Relaxed structures from a DFT study of C on S's site in free-standing monolayer SnS (puckered)

They can include metastable forms and reference structures, such as a clean host or a free molecule. Learned potentials proposed many of the starting structures, and made any amorphous part.

A slab (CS49Sn50, charge -1, net moment 1 μB), relaxed in r2SCAN+rVV10:
100
Lattice="19.7938 0 0 0 21.7673 0 0 0 19" pbc="T T F"
Sn 19.772 4.412 7.623
Sn 0.241 21.738 7.778
Sn 15.773 4.375 7.873
Sn 7.958 17.318 7.926
Sn 11.874 21.728 7.937
Sn 15.878 0.007 8.023
S 17.813 2.706 8.033
Sn 7.856 4.34 7.998
Sn 11.865 4.315 7.955
Sn 3.919 8.701 8.017
Sn 7.854 8.671 7.994
Sn 11.836 8.724 7.978
Sn 19.77 8.741 7.985
Sn 15.789 8.751 7.954
Sn 3.945 13.07 8.003
Sn 7.911 13.074 7.985
Sn 11.88 13.068 7.993
Sn 15.83 13.091 8.024
Sn 19.782 13.099 8.034
Sn 3.992 17.356 7.973
Sn 11.917 17.444 7.996
Sn 3.975 21.611 7.97
Sn 7.915 21.728 7.98
Sn 0.005 17.485 8.07
Sn 15.909 17.518 8.085
Sn 3.781 4.182 8.173
S 1.657 2.495 8.319
S 17.774 7.021 8.335
S 9.861 2.619 8.384
S 13.85 2.586 8.357
S 5.865 6.919 8.413
S 1.942 6.98 8.42
S 9.851 6.967 8.39
S 13.828 7.003 8.376
S 1.956 11.343 8.442
S 5.903 11.329 8.419
S 9.925 11.319 8.391
S 13.862 11.329 8.427
S 17.805 11.35 8.433
S 5.992 15.569 8.368
S 9.935 15.607 8.379
S 1.951 15.702 8.446
S 13.947 15.772 8.442
S 5.982 19.938 8.382
S 9.88 20.007 8.379
S 13.83 19.981 8.354
S 5.869 2.607 8.459
S 17.822 15.712 8.499
S 2.048 19.886 8.5
S 17.985 20.214 8.559
C 0.75 1.4 9.455
S 19.713 4.757 10.226
Sn 18.666 2.25 10.434
S 15.82 4.752 10.409
S 7.96 17.772 10.446
S 4.062 0.309 10.48
S 15.749 0.319 10.518
S 7.904 0.432 10.499
S 11.853 0.424 10.455
S 7.884 4.78 10.52
S 11.857 4.794 10.471
S 3.923 9.13 10.546
S 11.855 9.133 10.507
S 15.824 9.141 10.494
S 7.887 9.152 10.51
S 19.764 9.162 10.515
S 3.949 13.522 10.526
S 7.949 13.458 10.504
S 11.921 13.527 10.516
S 4.086 17.69 10.494
S 11.885 17.848 10.501
S 3.878 4.733 10.646
S 15.823 13.51 10.552
S 19.788 13.514 10.565
S 19.778 17.87 10.618
S 15.919 18.026 10.61
Sn 17.763 6.463 10.839
Sn 9.896 2.149 10.908
Sn 13.924 2.11 10.895
Sn 1.906 6.457 10.924
Sn 5.882 6.488 10.944
Sn 9.886 6.515 10.915
Sn 13.865 6.488 10.89
Sn 5.912 10.891 10.941
Sn 9.875 10.893 10.916
Sn 13.839 10.861 10.945
Sn 9.904 15.245 10.916
Sn 5.949 15.262 10.921
Sn 5.971 19.489 10.924
Sn 9.925 19.529 10.91
Sn 13.933 19.797 10.92
Sn 5.905 2.123 10.98
Sn 1.949 10.88 10.961
Sn 17.787 10.877 10.953
Sn 17.809 15.234 11.007
Sn 1.991 15.261 10.973
Sn 13.858 15.282 10.958
Sn 17.893 19.722 11.045
Sn 1.987 19.517 11.051
Sn 1.692 0.86 11.377

A slab (CS49Sn50, charge -1, net moment 1 μB), relaxed in HSE06:
100
Lattice="19.8228 0 0 0 22.1929 0 0 0 19" pbc="T T F"
Sn 3.985 22.101 7.924
Sn 15.838 22.102 7.925
Sn 0 17.694 8.005
Sn 7.936 22.139 8.006
Sn 11.887 22.139 8.006
Sn 0 4.34 8.083
Sn 3.922 4.399 8.11
Sn 7.905 4.412 8.103
Sn 11.919 4.412 8.104
Sn 15.902 4.399 8.111
Sn 3.952 17.736 8.077
Sn 7.931 17.689 8.054
Sn 11.893 17.689 8.054
Sn 15.871 17.736 8.077
Sn 0 8.838 8.187
Sn 3.953 8.855 8.187
Sn 7.932 8.871 8.183
Sn 11.892 8.87 8.183
Sn 15.87 8.855 8.188
Sn 0 13.283 8.155
Sn 3.964 13.288 8.156
Sn 7.922 13.307 8.167
Sn 11.902 13.307 8.167
Sn 15.859 13.287 8.157
Sn 0 22.156 8.151
S 1.985 20.372 8.268
S 5.988 20.367 8.342
S 13.836 20.368 8.343
S 17.838 20.372 8.27
S 5.926 2.664 8.422
S 9.912 2.692 8.426
S 13.898 2.664 8.422
S 9.912 20.408 8.393
S 1.996 2.663 8.461
S 17.828 2.662 8.462
S 5.957 7.145 8.541
S 9.912 7.121 8.538
S 13.867 7.144 8.542
S 9.912 15.935 8.47
S 1.987 15.975 8.458
S 5.932 15.989 8.486
S 13.892 15.989 8.486
S 17.836 15.974 8.459
S 1.98 7.118 8.558
S 17.843 7.118 8.559
S 1.983 11.557 8.558
S 5.944 11.556 8.562
S 9.912 11.589 8.562
S 13.879 11.555 8.562
S 17.841 11.557 8.558
C 0.001 0.584 10.215
S 3.974 0.294 10.432
S 15.849 0.296 10.433
S 7.92 0.432 10.519
S 11.903 0.432 10.519
S 0 18.255 10.493
S 0.001 4.801 10.616
S 7.919 4.846 10.63
S 11.905 4.846 10.63
S 3.981 4.862 10.633
S 15.844 4.86 10.634
S 7.934 18.208 10.55
S 11.889 18.208 10.551
S 3.92 18.29 10.577
S 15.902 18.29 10.578
S 0 9.342 10.704
S 3.963 9.338 10.707
S 15.86 9.338 10.707
S 7.94 9.354 10.702
S 11.884 9.354 10.702
S 0 13.814 10.659
S 3.957 13.817 10.663
S 7.915 13.819 10.677
S 11.908 13.819 10.677
S 15.866 13.817 10.663
Sn 1.906 20.088 10.796
Sn 17.915 20.086 10.798
Sn 1.716 1.808 10.923
Sn 18.109 1.807 10.924
Sn 5.855 2.095 10.916
Sn 13.968 2.095 10.915
Sn 9.912 2.154 10.93
Sn 9.911 19.936 10.92
Sn 5.918 19.996 10.89
Sn 13.904 19.996 10.891
Sn 5.93 6.581 11.043
Sn 9.912 6.562 11.034
Sn 13.894 6.58 11.044
Sn 1.977 15.567 10.988
Sn 5.939 15.565 11.011
Sn 9.912 15.567 11.003
Sn 13.884 15.564 11.012
Sn 17.846 15.567 10.988
Sn 1.965 6.518 11.056
Sn 17.859 6.517 11.057
Sn 1.98 11.068 11.075
Sn 5.944 11.073 11.075
Sn 9.912 11.092 11.076
Sn 13.88 11.072 11.075
Sn 17.844 11.068 11.075

A slab (CS49Sn50, charge -2), relaxed in r2SCAN+rVV10:
100
Lattice="19.7938 0 0 0 21.7673 0 0 0 19" pbc="T T F"
Sn 11.859 0.006 8.014
Sn 19.775 4.228 8.036
Sn 3.947 4.356 8.02
Sn 7.903 4.366 8.048
Sn 11.89 13.016 8.025
Sn 7.919 17.327 8.014
Sn 11.862 17.38 8.02
Sn 15.813 17.431 8.003
Sn 19.744 17.53 8.027
Sn 3.952 21.596 7.984
Sn 7.893 21.745 8.04
Sn 15.831 21.71 7.952
Sn 15.966 4.231 8.13
Sn 11.918 4.367 8.071
Sn 0.005 8.703 8.082
Sn 3.942 8.746 8.075
Sn 11.91 8.724 8.073
Sn 15.867 8.675 8.072
Sn 7.921 8.768 8.066
Sn 7.906 13.116 8.063
Sn 15.84 13.071 8.052
Sn 19.782 13.112 8.069
Sn 3.931 13.165 8.085
Sn 3.884 17.505 8.132
Sn 0.022 21.745 8.094
S 2.02 2.606 8.352
S 5.938 2.631 8.434
S 9.946 11.276 8.444
S 6.023 15.569 8.434
S 17.779 15.713 8.439
S 9.891 20.049 8.44
S 13.795 20.008 8.401
S 17.744 19.981 8.439
S 13.885 2.618 8.478
S 9.901 2.65 8.455
S 13.9 6.945 8.479
S 1.982 6.991 8.484
S 5.941 7.034 8.475
S 9.894 7.017 8.474
S 17.843 6.972 8.514
S 13.89 11.31 8.483
S 1.967 11.389 8.497
S 5.889 11.404 8.48
S 17.819 11.354 8.485
S 9.92 15.612 8.466
S 13.834 15.668 8.453
S 1.907 15.762 8.488
S 2.096 19.84 8.533
S 5.986 19.945 8.457
S 17.892 2.47 8.589
C 0.193 0.293 10.252
S 15.827 0.319 10.466
S 3.984 0.353 10.48
S 7.905 0.46 10.55
S 11.883 0.457 10.535
S 3.976 4.799 10.547
S 11.9 13.466 10.549
S 7.961 17.816 10.533
S 11.854 17.858 10.53
S 15.751 17.856 10.529
S 19.693 17.963 10.535
S 0.029 4.734 10.562
S 15.875 4.743 10.633
S 7.915 4.819 10.568
S 11.887 4.81 10.589
S 11.908 9.136 10.588
S 15.862 9.148 10.592
S 0.011 9.187 10.601
S 3.948 9.203 10.592
S 7.897 9.224 10.584
S 7.985 13.409 10.578
S 15.83 13.535 10.568
S 3.901 13.627 10.603
S 19.759 13.568 10.582
S 4.106 17.637 10.643
Sn 1.777 1.869 10.842
Sn 13.821 19.635 10.94
Sn 18.288 1.508 11.048
Sn 5.853 2.145 10.95
Sn 13.966 2.111 10.985
Sn 9.889 2.174 10.97
Sn 17.866 6.433 11.029
Sn 1.972 6.46 10.998
Sn 5.915 6.537 10.986
Sn 9.908 6.547 10.989
Sn 13.915 6.506 11
Sn 1.973 10.929 11.012
Sn 13.867 10.86 11.008
Sn 17.822 10.901 11.007
Sn 5.928 10.965 10.999
Sn 9.891 10.957 10.976
Sn 9.88 15.165 10.991
Sn 13.837 15.235 10.977
Sn 17.796 15.311 10.965
Sn 1.926 15.376 11.012
Sn 5.852 15.42 10.982
Sn 5.896 19.493 10.991
Sn 9.885 19.571 10.96
Sn 17.7 19.584 10.968
Sn 1.382 20.276 11.031

A slab (CS49Sn50, charge +2), relaxed in HSE06:
100
Lattice="19.8228 0 0 0 22.1929 0 0 0 19" pbc="T T F"
S 17.809 2.933 7.589
Sn 0.09 22.028 7.574
Sn 0.168 4.397 7.884
Sn 15.702 4.646 7.872
Sn 4.017 22.19 7.984
Sn 11.848 4.405 8.127
Sn 19.809 17.556 8.064
S 2.046 20.358 8.105
Sn 15.976 22.14 8.074
Sn 11.956 0.044 8.24
Sn 7.984 4.459 8.25
Sn 11.855 8.929 8.235
Sn 15.853 8.921 8.195
Sn 19.782 8.944 8.232
Sn 3.998 17.687 8.199
Sn 7.97 22.167 8.185
Sn 7.933 8.826 8.313
Sn 3.927 8.878 8.321
Sn 3.99 13.275 8.317
Sn 11.857 13.297 8.343
Sn 15.817 13.287 8.26
Sn 19.817 13.256 8.252
Sn 11.888 17.715 8.331
Sn 15.844 17.696 8.265
Sn 7.954 17.784 8.331
S 13.903 2.731 8.403
Sn 7.875 13.266 8.389
S 1.515 2.2 8.493
Sn 4.081 4.736 8.477
S 17.85 7.138 8.473
S 13.827 7.196 8.538
S 5.976 20.412 8.52
S 17.872 20.363 8.463
S 9.912 2.656 8.595
S 5.896 2.859 8.637
S 2.01 15.922 8.605
S 17.823 15.916 8.627
S 5.842 6.984 8.672
S 9.907 7.124 8.675
S 1.92 7.176 8.7
S 2.021 11.537 8.678
S 9.844 11.534 8.715
S 13.845 11.541 8.689
S 17.808 11.555 8.662
S 13.853 15.971 8.729
S 9.958 20.496 8.657
S 14.013 20.555 8.723
S 5.916 11.461 8.779
S 5.967 16.044 8.771
S 9.924 15.99 8.761
C 0.469 1.062 9.461
Sn 18.427 2.129 9.809
S 15.8 4.897 10.447
S 3.92 0.414 10.518
S 19.412 4.319 10.473
S 16.442 0.923 10.55
S 0.028 18.205 10.582
Sn 1.877 19.956 10.579
S 7.858 0.507 10.71
S 12.012 0.593 10.739
S 11.953 4.825 10.678
S 15.865 9.265 10.745
S 3.827 18.385 10.724
S 7.969 4.871 10.8
S 7.904 9.246 10.843
S 11.889 9.316 10.787
S 19.781 9.391 10.772
S 0.013 13.717 10.783
S 3.972 13.772 10.842
S 15.847 13.76 10.803
S 15.923 18.216 10.797
S 7.936 18.334 10.832
S 11.945 18.31 10.847
Sn 13.995 2.47 10.948
Sn 17.831 6.426 10.942
S 3.864 9.191 10.902
S 11.862 13.72 10.883
S 7.888 13.757 10.924
S 3.93 5.042 10.987
Sn 13.891 6.648 11.045
Sn 17.88 19.952 10.977
Sn 5.849 2.207 11.124
Sn 9.938 2.205 11.133
Sn 5.926 20.135 11.079
Sn 9.971 6.573 11.193
Sn 2.164 6.994 11.228
Sn 9.928 11.028 11.237
Sn 13.898 11.014 11.206
Sn 1.894 11.125 11.209
Sn 17.777 11.065 11.197
Sn 1.972 15.496 11.154
Sn 13.858 15.468 11.249
Sn 17.835 15.458 11.169
Sn 13.927 19.971 11.228
Sn 9.921 20.051 11.196
Sn 6.045 6.641 11.26
Sn 5.965 10.996 11.282
Sn 5.936 15.511 11.284
Sn 9.903 15.494 11.28
Sn 1.489 0.647 11.426

A slab (CS49Sn50, charge +2), relaxed in HSE06:
100
Lattice="19.8228 0 0 0 22.1929 0 0 0 19" pbc="T T F"
Sn 19.267 0.485 7.604
Sn 15.659 0.154 8.346
Sn 0.036 17.623 8.264
Sn 8.05 0.007 8.437
Sn 4.253 0.245 8.435
Sn 3.941 4.417 8.427
Sn 7.907 4.401 8.418
Sn 0.044 4.455 8.355
Sn 11.774 4.534 8.421
Sn 15.687 4.569 8.428
Sn 0.031 8.834 8.405
Sn 3.96 8.843 8.404
Sn 15.903 8.839 8.422
Sn 7.856 8.886 8.426
Sn 0.006 13.218 8.372
Sn 3.971 13.247 8.392
Sn 7.99 13.217 8.434
Sn 15.873 13.242 8.406
Sn 11.938 13.27 8.434
Sn 4.001 17.635 8.373
Sn 7.978 17.738 8.411
Sn 11.94 17.757 8.433
Sn 15.906 17.783 8.358
Sn 11.859 22.163 8.395
Sn 11.865 8.776 8.459
S 1.989 2.628 8.587
S 17.743 20.762 8.565
S 5.848 2.55 8.784
S 18.019 2.55 8.771
S 13.751 2.847 8.825
S 13.992 6.936 8.819
S 2.006 7.084 8.81
S 5.929 7.116 8.833
S 9.83 7.119 8.823
S 17.849 7.101 8.799
S 1.988 11.514 8.809
S 5.978 11.54 8.827
S 10.014 11.452 8.828
S 13.878 11.516 8.829
S 17.843 11.49 8.8
S 2.016 15.925 8.752
S 5.959 15.97 8.795
S 9.942 16.02 8.822
S 17.871 15.996 8.752
S 13.965 16.059 8.823
S 9.94 20.397 8.835
S 6.025 20.537 8.787
S 13.855 20.476 8.798
S 9.876 2.732 8.855
S 1.642 20.845 8.908
C 0.874 0.073 9.292
S 0.058 18.336 10.743
S 11.844 0.478 10.919
S 15.742 0.662 10.892
Sn 1.52 1.553 10.897
S 3.945 4.818 10.949
S 7.827 4.831 10.935
S 0.03 4.877 10.888
S 0.011 9.285 10.938
S 3.969 9.327 10.936
S 0.005 13.745 10.899
S 3.972 13.742 10.926
S 15.902 13.757 10.928
S 7.926 18.231 10.938
S 3.957 18.287 10.883
S 16.027 18.416 10.873
S 3.905 0.436 10.954
S 7.913 0.488 10.972
S 16.04 4.674 10.978
S 11.802 5.015 10.974
S 11.986 9.136 10.996
S 15.87 9.306 10.951
S 7.929 9.354 10.967
S 7.987 13.731 10.954
S 11.948 13.818 10.953
S 11.961 18.228 10.968
Sn 17.948 20.164 11.07
Sn 17.61 2.493 11.304
Sn 1.994 6.591 11.344
Sn 17.919 6.605 11.326
Sn 1.984 11.036 11.346
Sn 17.871 11.041 11.338
Sn 5.983 15.445 11.33
Sn 1.983 15.458 11.294
Sn 9.956 15.528 11.347
Sn 13.934 15.521 11.341
Sn 17.873 15.499 11.29
Sn 6.009 20.015 11.312
Sn 13.922 20.019 11.33
Sn 5.883 2.228 11.37
Sn 9.871 2.203 11.39
Sn 13.723 2.286 11.356
Sn 5.866 6.59 11.358
Sn 9.763 6.65 11.366
Sn 13.742 6.732 11.355
Sn 9.934 11.001 11.35
Sn 13.917 11.025 11.35
Sn 5.922 11.08 11.365
Sn 2.058 19.919 11.396
Sn 9.953 19.929 11.372

A slab (CS49Sn50, charge +1, net moment 1 μB), relaxed in HSE06:
100
Lattice="19.8228 0 0 0 22.1929 0 0 0 19" pbc="T T F"
Sn 19.817 0.037 7.56
Sn 3.964 0.084 7.838
Sn 0.156 4.329 7.774
Sn 15.825 4.56 7.823
Sn 19.82 17.609 7.763
Sn 15.916 22.137 7.758
Sn 7.958 0.036 7.903
Sn 11.938 0.02 7.895
S 17.875 2.829 7.909
Sn 11.933 4.409 7.937
Sn 15.861 8.889 7.927
Sn 19.819 8.904 7.947
Sn 0.019 13.248 7.919
Sn 15.84 13.287 7.928
Sn 3.98 17.725 7.867
Sn 15.869 17.741 7.915
Sn 7.951 17.793 7.935
Sn 11.908 17.766 7.929
S 1.982 20.476 7.899
Sn 8.022 4.46 8.027
Sn 7.938 8.791 8.025
Sn 3.941 8.869 8.026
Sn 11.914 8.869 7.987
Sn 4.002 13.268 7.955
Sn 7.919 13.294 7.991
Sn 11.858 13.282 7.976
S 13.942 2.702 8.223
Sn 4.114 4.701 8.187
S 17.907 20.413 8.165
S 5.944 20.498 8.216
S 13.883 7.132 8.35
S 17.843 7.155 8.266
S 2.025 11.528 8.347
S 17.832 11.558 8.331
S 2.021 15.956 8.261
S 9.931 16.04 8.336
S 13.885 16.021 8.335
S 17.84 15.95 8.277
S 9.926 20.498 8.292
S 13.937 20.457 8.262
S 9.958 2.67 8.353
S 5.943 2.827 8.382
S 5.829 6.92 8.39
S 9.925 7.111 8.396
S 1.981 7.182 8.405
S 5.979 11.541 8.399
S 9.862 11.513 8.356
S 13.848 11.562 8.354
S 5.942 16.058 8.359
S 1.546 2.252 8.712
C 0.527 1.076 9.557
S 16.136 0.535 10.248
Sn 18.379 2.097 10.267
S 19.782 4.858 10.312
S 0.029 18.209 10.286
Sn 1.876 19.928 10.333
S 4.002 0.372 10.389
S 7.9 0.503 10.438
S 12.01 0.477 10.416
S 15.908 4.85 10.375
S 0.021 13.755 10.438
S 7.931 18.304 10.435
S 11.939 18.307 10.447
S 15.932 18.274 10.443
S 3.849 18.389 10.4
S 11.949 4.855 10.474
S 7.893 9.242 10.527
S 11.896 9.338 10.514
S 15.859 9.345 10.457
S 19.809 9.37 10.475
S 3.987 13.778 10.474
S 7.932 13.842 10.51
S 11.864 13.784 10.494
S 15.854 13.789 10.455
S 7.967 4.883 10.567
S 3.981 9.319 10.55
Sn 14.089 2.212 10.738
S 3.918 4.905 10.69
Sn 17.859 20.005 10.677
Sn 17.861 6.597 10.778
Sn 1.991 15.501 10.801
Sn 17.85 15.485 10.811
Sn 9.923 20.017 10.823
Sn 13.911 20.041 10.796
Sn 5.942 20.139 10.765
Sn 5.907 2.235 10.881
Sn 9.994 2.168 10.866
Sn 1.884 6.609 10.916
Sn 9.978 6.597 10.927
Sn 13.943 6.581 10.863
Sn 5.95 11.048 10.92
Sn 9.898 11.027 10.881
Sn 1.976 11.079 10.883
Sn 13.892 11.077 10.88
Sn 17.825 11.085 10.867
Sn 5.952 15.536 10.875
Sn 13.859 15.514 10.852
Sn 9.913 15.583 10.861
Sn 5.956 6.617 10.974
Sn 1.624 0.498 11.44

A slab (CS49Sn50, charge +1, net moment 1 μB), relaxed in HSE06:
100
Lattice="19.8228 0 0 0 22.1929 0 0 0 19" pbc="T T F"
Sn 0.129 21.617 7.637
Sn 7.767 4.381 8.245
Sn 0.626 4.482 8.159
Sn 4.046 22.019 8.196
Sn 11.924 0.016 8.321
Sn 11.716 4.523 8.289
Sn 15.74 4.547 8.273
Sn 3.937 4.72 8.276
Sn 7.8 9.071 8.347
Sn 19.741 17.683 8.326
Sn 7.946 22.136 8.288
Sn 15.984 0.106 8.391
S 1.738 2.101 8.44
Sn 15.969 8.695 8.353
Sn 0.045 8.95 8.356
Sn 3.989 9.069 8.365
Sn 11.718 9.067 8.393
Sn 12.013 13.224 8.431
Sn 15.872 13.276 8.425
Sn 19.773 13.323 8.394
Sn 3.87 13.433 8.39
Sn 7.827 13.529 8.441
Sn 3.942 17.721 8.367
Sn 8.048 17.723 8.404
Sn 11.977 17.778 8.417
Sn 15.867 17.789 8.413
S 5.753 2.691 8.586
S 2.135 20.105 8.595
S 9.807 2.701 8.665
S 13.732 2.86 8.674
S 14.249 6.679 8.7
S 18.003 7.071 8.659
S 5.901 7.261 8.72
S 9.749 7.344 8.695
S 6.021 20.314 8.7
S 9.941 20.449 8.731
S 2.082 7.311 8.765
S 10.185 11.31 8.773
S 13.944 11.494 8.823
S 1.958 11.645 8.815
S 17.846 11.553 8.793
S 5.9 11.797 8.815
S 6.161 15.804 8.786
S 1.948 16.036 8.767
S 10.023 16.017 8.821
S 17.783 15.984 8.807
S 17.868 20.455 8.75
S 13.957 20.55 8.763
S 18.643 1.961 8.935
S 13.928 16.046 8.853
C 0.376 1.044 9.14
S 3.88 0.275 10.702
S 0.318 4.831 10.691
S 7.829 0.483 10.794
S 11.853 0.547 10.832
S 16.363 4.379 10.764
S 7.823 4.894 10.763
S 3.985 4.967 10.8
S 11.705 5.056 10.815
S 19.806 18.184 10.848
S 15.79 0.646 10.902
S 12.19 8.93 10.912
S 15.958 9.21 10.885
S 0.03 9.349 10.897
S 3.973 9.478 10.903
S 7.829 9.567 10.895
S 19.797 13.815 10.921
S 3.93 13.906 10.932
S 4.051 18.109 10.912
S 7.988 18.224 10.917
S 11.951 18.315 10.931
Sn 1.598 1.687 10.966
S 8.171 13.62 10.986
S 11.976 13.768 10.953
S 15.868 13.75 10.957
S 15.915 18.343 10.951
Sn 5.755 2.167 11.099
Sn 18.072 6.394 11.14
Sn 2.043 19.84 11.142
Sn 9.795 2.24 11.189
Sn 13.765 2.349 11.203
Sn 5.932 6.679 11.231
Sn 9.713 6.723 11.2
Sn 13.708 6.746 11.217
Sn 6.021 19.976 11.239
Sn 17.8 2.281 11.326
Sn 2.069 6.683 11.289
Sn 13.977 10.875 11.321
Sn 17.854 11.017 11.315
Sn 1.947 11.129 11.338
Sn 9.767 11.276 11.287
Sn 5.971 15.516 11.307
Sn 10.059 15.526 11.338
Sn 17.812 15.514 11.339
Sn 1.902 15.592 11.32
Sn 9.949 20.015 11.27
Sn 17.903 19.986 11.264
Sn 13.904 20.094 11.29
Sn 5.854 11.253 11.351
Sn 13.934 15.5 11.363

A slab (CS49Sn50), relaxed in HSE06:
100
Lattice="19.8228 0 0 0 22.1929 0 0 0 19" pbc="T T F"
Sn 11.834 0.018 7.948
Sn 11.915 13.215 7.91
Sn 7.931 13.267 7.944
Sn 7.933 17.688 7.869
Sn 11.878 17.717 7.878
Sn 15.843 17.679 7.882
Sn 4.007 0.099 7.972
Sn 15.727 0.152 7.967
Sn 3.944 4.403 8.047
Sn 7.913 4.424 8.031
Sn 11.896 4.446 8.043
Sn 3.94 8.833 8.036
Sn 7.926 8.84 8.003
Sn 11.933 8.785 8.004
Sn 15.903 8.789 8.03
Sn 15.876 13.222 7.957
Sn 3.938 13.311 7.993
Sn 19.819 13.272 7.998
Sn 3.975 17.723 8.01
Sn 19.803 17.782 7.96
Sn 7.892 22.174 7.979
Sn 0.017 4.302 8.095
Sn 15.972 4.305 8.131
Sn 0.008 8.811 8.056
S 5.961 15.944 8.247
S 9.927 15.961 8.248
S 17.819 20.601 8.186
S 9.943 11.491 8.307
S 13.886 15.984 8.266
S 17.848 16.015 8.335
S 5.904 20.449 8.323
S 9.89 20.451 8.309
S 13.845 20.5 8.272
S 1.84 20.652 8.274
S 5.926 2.667 8.418
S 9.909 2.711 8.394
S 13.91 2.689 8.437
S 13.935 7.023 8.395
S 5.941 7.114 8.408
S 9.913 7.084 8.396
S 13.905 11.494 8.352
S 17.847 11.509 8.386
S 1.976 11.551 8.404
S 5.911 11.564 8.359
S 1.91 16.033 8.353
S 1.992 2.612 8.451
S 1.973 7.071 8.451
S 17.872 7.07 8.47
Sn 19.679 22.178 8.509
S 18.004 2.422 8.608
S 7.947 13.763 10.434
S 11.911 13.766 10.414
S 7.939 18.166 10.384
S 11.883 18.208 10.388
S 15.805 18.258 10.387
C 0.188 0.442 10.515
S 3.967 0.389 10.507
S 15.849 0.378 10.507
S 7.924 0.457 10.503
S 11.889 0.462 10.48
S 3.966 9.345 10.547
S 11.914 9.293 10.51
S 15.867 9.305 10.543
S 7.932 9.364 10.512
S 15.853 13.778 10.466
S 19.795 13.785 10.506
S 3.93 13.872 10.501
S 4.029 18.065 10.497
S 19.734 18.462 10.454
S 0.017 4.816 10.597
S 15.908 4.818 10.616
S 3.981 4.886 10.559
S 7.918 4.887 10.551
S 11.906 4.886 10.564
S 0.01 9.338 10.569
Sn 9.929 11.092 10.838
Sn 9.893 15.491 10.784
Sn 13.857 15.507 10.801
Sn 5.901 15.658 10.809
Sn 5.871 19.836 10.843
Sn 9.879 19.907 10.818
Sn 13.811 19.995 10.793
Sn 17.688 19.989 10.795
Sn 5.926 2.161 10.937
Sn 9.898 2.181 10.908
Sn 5.937 6.635 10.93
Sn 9.913 6.622 10.924
Sn 13.925 6.592 10.923
Sn 13.884 11.036 10.883
Sn 1.983 11.083 10.926
Sn 5.949 11.106 10.882
Sn 17.844 11.062 10.914
Sn 17.823 15.502 10.856
Sn 1.961 15.59 10.876
Sn 1.499 20.638 10.864
Sn 1.859 1.986 10.967
Sn 13.909 2.151 10.953
Sn 1.987 6.576 10.97
Sn 17.875 6.558 10.988
Sn 18.181 1.711 11.131

A slab (CS49Sn50), relaxed in HSE06:
100
Lattice="19.8228 0 0 0 22.1929 0 0 0 19" pbc="T T F"
Sn 0.085 0.173 7.675
Sn 0.032 4.39 7.688
Sn 4.055 22.171 7.694
Sn 15.821 4.451 7.918
Sn 3.957 17.708 7.884
Sn 7.935 17.693 7.909
Sn 19.801 17.691 7.86
S 2.02 20.491 7.903
Sn 11.904 22.127 7.881
Sn 7.979 22.156 7.871
Sn 15.86 22.153 7.927
Sn 11.927 4.4 7.97
Sn 7.947 4.481 7.989
Sn 3.936 8.826 8.038
Sn 7.882 8.806 8.025
Sn 11.868 8.876 8.017
Sn 15.827 8.895 7.987
Sn 19.809 8.864 7.999
Sn 3.962 13.254 7.983
Sn 7.901 13.307 8.023
Sn 11.878 13.333 8.029
Sn 15.844 13.306 8.01
Sn 19.815 13.267 7.986
Sn 11.901 17.74 7.955
Sn 15.897 17.822 8.003
S 17.862 2.759 8.101
Sn 3.809 4.282 8.216
S 13.84 20.347 8.238
S 6.004 20.4 8.182
S 9.914 2.705 8.318
S 13.902 2.659 8.322
S 17.812 7.148 8.317
S 9.897 15.932 8.323
S 1.977 15.985 8.299
S 9.907 20.411 8.276
S 17.953 20.561 8.317
S 1.684 2.43 8.401
S 5.925 2.757 8.353
S 5.888 7.035 8.396
S 1.959 7.104 8.413
S 9.891 7.112 8.399
S 13.847 7.159 8.377
S 1.973 11.534 8.388
S 5.927 11.523 8.409
S 9.892 11.596 8.402
S 13.864 11.574 8.412
S 17.826 11.555 8.389
S 5.9 16.006 8.357
S 17.845 16.006 8.366
S 13.946 16.069 8.377
C 0.736 1.37 9.533
S 4.119 0.374 10.236
S 19.767 4.819 10.267
S 15.786 0.254 10.432
S 11.897 0.42 10.401
S 7.931 0.461 10.395
S 15.845 4.878 10.447
S 7.909 18.209 10.408
S 0.058 18.297 10.365
S 3.874 18.372 10.408
Sn 1.931 19.998 10.354
Sn 18.722 2.289 10.496
S 7.925 4.871 10.526
S 11.9 4.877 10.495
S 7.902 9.314 10.538
S 15.85 9.332 10.521
S 19.802 9.34 10.52
S 11.865 9.355 10.54
S 0.004 13.779 10.503
S 3.945 13.778 10.495
S 7.891 13.814 10.538
S 11.907 13.846 10.542
S 15.867 13.813 10.529
S 11.873 18.195 10.451
S 15.95 18.372 10.524
S 3.934 9.293 10.562
S 3.917 4.845 10.673
Sn 5.97 20.064 10.736
Sn 13.98 2.073 10.833
Sn 5.972 2.182 10.846
Sn 9.953 2.164 10.821
Sn 17.809 6.572 10.815
Sn 1.976 15.525 10.834
Sn 9.927 19.905 10.813
Sn 13.942 20.149 10.8
Sn 17.866 20.115 10.802
Sn 1.926 6.567 10.911
Sn 5.937 6.599 10.926
Sn 9.932 6.6 10.915
Sn 13.886 6.6 10.889
Sn 5.918 11.05 10.924
Sn 1.96 11.059 10.912
Sn 9.88 11.074 10.914
Sn 13.869 11.072 10.922
Sn 17.824 11.067 10.91
Sn 5.929 15.519 10.881
Sn 17.85 15.516 10.883
Sn 9.906 15.608 10.858
Sn 13.876 15.583 10.895
Sn 1.821 0.686 11.325
